Relaxed surfaces of NdBa2SbO6 (R-3)

Miller indices refer to the conventional cell with roughly a = 6.0 Å, c = 14.9 Å. A slab's termination, or an adsorbate's site, needn't be the most stable one. Unless it was free, the lattice is the bulk crystal's, which may come from another functional.

A (01-12) slab (6 Ba, 3 Nd, 18 O and 3 Sb atoms), relaxed in r2SCAN with the first 10 atoms held:
30
Lattice="6.0563 0 0 0 6.0879 0 0 0 26.8862" pbc="T T F"
O 1.687 1.522 12.194
O 4.494 1.772 12.213
Nd 5.993 0 12.379
Sb 2.965 3.044 12.379
O 1.436 4.316 12.545
O 4.243 4.566 12.565
O 2.964 2.794 14.359
Ba 2.961 0 14.535
Ba 5.965 3.044 14.517
O 5.962 0.249 14.693
Nd 2.981 3.088 8.032
O 1.357 4.735 8.021
O 4.624 4.712 7.999
O 1.319 1.409 8.277
O 4.619 1.393 8.266
Sb 6.005 6.074 8.25
Ba 2.982 0.018 10.15
Ba 6.021 3.036 10.174
O 5.986 5.853 10.152
O 2.964 3.255 10.314
O 4.726 4.519 16.466
O 1.482 4.896 16.554
Sb 5.938 0.018 16.696
Nd 2.888 3.029 16.701
O 4.339 1.212 16.814
O 1.071 1.613 16.88
Ba 5.77 3.186 18.687
O 5.926 5.837 18.666
Ba 2.889 5.966 18.68
O 3.197 3.457 18.935
